Relaxed surfaces of Be2NiPt (Fm-3m)

Miller indices refer to the conventional cell with roughly a = 5.4 Å. A slab's termination, or an adsorbate's site, needn't be the most stable one. Unless it was free, the lattice is the bulk crystal's, which may come from another functional.

A (110) slab (8 Be, 4 Ni and 4 Pt atoms), relaxed in RPBE:
16
Lattice="3.8995 0 0 0 5.5148 0 0 0 20.0693" pbc="T T F"
Be 1.95 1.389 7.108
Pt 0 2.757 7.141
Be 1.95 4.125 7.108
Ni 0 0 7.186
Be 0 1.404 9.035
Be 0 4.111 9.035
Pt 1.95 0 9.06
Ni 1.95 2.757 9.104
Ni 0 0 10.966
Be 1.95 1.353 11.034
Pt 0 2.757 11.01
Be 1.95 4.162 11.034
Pt 1.95 0 12.928
Ni 1.95 2.757 12.883
Be 0 1.368 12.962
Be 0 4.147 12.962

A (110) slab with C added as an adsorbate (16 Be, 1 C, 8 Ni and 8 Pt atoms), relaxed in RPBE with the first 16 atoms held:
33
Lattice="3.8995 5.5148 0 -3.8995 5.5148 0 0 0 20.0693" pbc="T T F"
Ni 0 0 5.936
Pt 0 2.757 5.891
Be -1.95 4.125 5.858
Be 1.95 4.125 5.858
Ni 0 5.515 5.936
Be -1.95 6.904 5.858
Be 1.95 6.904 5.858
Pt 0 8.272 5.891
Be 0 1.404 7.785
Be 0 4.111 7.785
Pt -1.95 5.515 7.81
Pt 1.95 5.515 7.81
Be 0 6.919 7.785
Be 0 9.625 7.785
Ni -1.95 2.757 7.854
Ni 1.95 2.757 7.854
Pt 0 2.757 9.722
Ni 0 5.516 9.714
Ni 0 11.028 9.714
Be -1.949 4.145 9.763
Be 1.949 4.145 9.763
Be -1.951 6.884 9.763
Be 1.951 6.884 9.763
Pt 0 8.272 9.83
Pt -1.95 5.515 11.621
Pt 1.95 5.515 11.621
Ni -1.829 2.757 11.692
Ni 1.829 2.757 11.692
Be 0 6.87 11.702
Be 0 9.674 11.702
Be 0 1.101 12.004
Be 0 4.414 12.004
C 0 2.757 12.303

A (110) slab (16 Be, 8 Ni and 8 Pt atoms), relaxed in RPBE with the first 16 atoms held:
32
Lattice="3.8995 5.5148 0 -3.8995 5.5148 0 0 0 20.0693" pbc="T T F"
Ni 0 0 5.936
Pt 0 2.757 5.891
Be -1.95 4.125 5.858
Be 1.95 4.125 5.858
Ni 0 5.515 5.936
Be -1.95 6.904 5.858
Be 1.95 6.904 5.858
Pt 0 8.272 5.891
Be 0 1.404 7.785
Be 0 4.111 7.785
Pt -1.95 5.515 7.81
Pt 1.95 5.515 7.81
Be 0 6.919 7.785
Be 0 9.625 7.785
Ni -1.95 2.757 7.854
Ni 1.95 2.757 7.854
Ni 0 0 9.71
Ni 0 5.515 9.71
Pt 0 2.757 9.765
Be -1.95 4.163 9.784
Be 1.95 4.163 9.784
Be -1.95 6.867 9.784
Be 1.95 6.867 9.784
Pt 0 8.272 9.765
Ni -1.949 2.757 11.638
Ni 1.949 2.757 11.638
Be 0 1.362 11.719
Be 0 4.152 11.719
Pt -1.95 5.515 11.68
Pt 1.95 5.515 11.68
Be 0 6.878 11.721
Be 0 9.666 11.721

A (110) slab with O added as an adsorbate (16 Be, 8 Ni, 1 O and 8 Pt atoms), relaxed in RPBE with the first 16 atoms held:
33
Lattice="3.8995 5.5148 0 -3.8995 5.5148 0 0 0 20.0693" pbc="T T F"
Ni 0 0 5.936
Pt 0 2.757 5.891
Be -1.95 4.125 5.858
Be 1.95 4.125 5.858
Ni 0 5.515 5.936
Be -1.95 6.904 5.858
Be 1.95 6.904 5.858
Pt 0 8.272 5.891
Be 0 1.404 7.785
Be 0 4.111 7.785
Pt -1.95 5.515 7.81
Pt 1.95 5.515 7.81
Be 0 6.919 7.785
Be 0 9.625 7.785
Ni -1.95 2.757 7.854
Ni 1.95 2.757 7.854
Ni 0 0.031 9.726
Pt 0 2.757 9.703
Ni 0 5.484 9.726
Be -1.955 4.153 9.77
Be 1.955 4.153 9.77
Be -1.945 6.877 9.77
Be 1.944 6.877 9.77
Pt 0 8.272 9.795
Pt -1.95 5.515 11.648
Pt 1.949 5.515 11.648
Be 0 6.849 11.695
Ni -1.918 8.272 11.656
Ni 1.918 8.272 11.656
Be 0 9.695 11.695
Be -0.001 1.347 12.003
Be -0.001 4.168 12.003
O -0.002 2.757 12.642
